Relaxed crystal structures

MgPt3O4 (C2/m), relaxed in r2SCAN:
{"group": "C2/m", "cell": {"a": 12.331, "b": 3.008, "c": 5.155, "beta": 98.37}, "sites": [["Mg", "2a", 0, 0, 0], ["Pt", "2d", 0, 0.5, 0.5], ["Pt", "4i", 0.2512, 0, 0.7359], ["O", "4i", 0.0869, 0, 0.6938], ["O", "4i", 0.5863, 0, 0.1938]]}

LiTi3O4 (Pm-3m), relaxed in r2SCAN:
{"group": "Pm-3m", "cell": {"a": 4.206}, "sites": [["Li", "1a", 0, 0, 0], ["Ti", "3c", 0, 0.5, 0.5], ["O", "1b", 0.5, 0.5, 0.5], ["O", "3d", 0.5, 0, 0]]}

LiSc3O4 (Pm-3m), relaxed in PBEsol:
{"group": "Pm-3m", "cell": {"a": 4.333}, "sites": [["Li", "1a", 0, 0, 0], ["Sc", "3c", 0, 0.5, 0.5], ["O", "1b", 0.5, 0.5, 0.5], ["O", "3d", 0.5, 0, 0]]}

LiLu3O4 (Pm-3m), relaxed in r2SCAN:
{"group": "Pm-3m", "cell": {"a": 4.569}, "sites": [["Li", "1a", 0, 0, 0], ["Lu", "3c", 0, 0.5, 0.5], ["O", "1b", 0.5, 0.5, 0.5], ["O", "3d", 0.5, 0, 0]]}

LuO (Fm-3m), relaxed in r2SCAN:
{"group": "Fm-3m", "cell": {"a": 4.684}, "sites": [["Lu", "4a", 0, 0, 0], ["O", "4b", 0.5, 0.5, 0.5]]}

MgSc3O4 (Pm-3m), relaxed in r2SCAN:
{"group": "Pm-3m", "cell": {"a": 4.415}, "sites": [["Mg", "1a", 0, 0, 0], ["Sc", "3c", 0, 0.5, 0.5], ["O", "1b", 0.5, 0.5, 0.5], ["O", "3d", 0.5, 0, 0]]}
